Relaxed surfaces of InNHF (P-3m1)

Miller indices refer to the conventional cell with roughly a = 3.4 Å, c = 9.8 Å. A slab's termination, or an adsorbate's site, needn't be the most stable one. Unless it was free, the lattice is the bulk crystal's, which may come from another functional.

A (0001) slab (4 F, 4 H, 4 In and 4 N atoms), relaxed in r2SCAN+rVV10:
16
Lattice="3.4197 0 0 -1.7099 2.9616 0 0 0 30.4258" pbc="T T F"
F 0 1.974 7.15
In 0 0 8.375
N 1.71 0.987 9.191
H 1.71 0.987 10.209
H 0 1.974 11.119
N 0 1.974 12.137
In 0 0 12.953
F 1.71 0.987 14.174
F 0 1.974 16.252
In 0 0 17.473
N 1.71 0.987 18.288
H 1.71 0.987 19.307
H 0 1.974 20.216
N 0 1.974 21.235
In 0 0 22.051
F 1.71 0.987 23.275

A (0001) slab (4 F, 4 H, 4 In and 4 N atoms), relaxed in r2SCAN+rVV10:
16
Lattice="3.4197 0 0 -1.7099 2.9616 0 0 0 31.723" pbc="T T F"
H 0 1.974 7.2
N 0 1.974 8.217
In 0 0 9.031
F 1.71 0.987 10.254
F 0 1.974 12.349
In 0 0 13.571
N 1.71 0.987 14.386
H 1.71 0.987 15.405
H 0 1.974 16.318
N 0 1.974 17.337
In 0 0 18.152
F 1.71 0.987 19.374
F 0 1.974 21.469
In 0 0 22.692
N 1.71 0.987 23.506
H 1.71 0.987 24.523

A (0001) slab (6 F, 6 H, 6 In and 6 N atoms), relaxed in r2SCAN+rVV10 with the first 8 atoms held:
24
Lattice="3.4197 0 0 -1.7099 2.9616 0 0 0 39.5602" pbc="T T F"
F 0 1.974 16.304
In 0 0 17.522
N 1.71 0.987 18.323
H 1.71 0.987 19.337
H 0 1.974 20.223
N 0 1.974 21.237
In 0 0 22.038
F 1.71 0.987 23.256
F 0 1.974 7.194
In 0 0 8.418
N 1.71 0.987 9.234
H 1.71 0.987 10.252
H 0 1.974 11.17
N 0 1.974 12.189
In 0 0 13.005
F 1.71 0.987 14.226
F 0 1.974 25.334
In 0 0 26.556
N 1.71 0.987 27.371
H 1.71 0.987 28.39
H 0 1.974 29.308
N 0 1.974 30.326
In 0 0 31.142
F 1.71 0.987 32.366
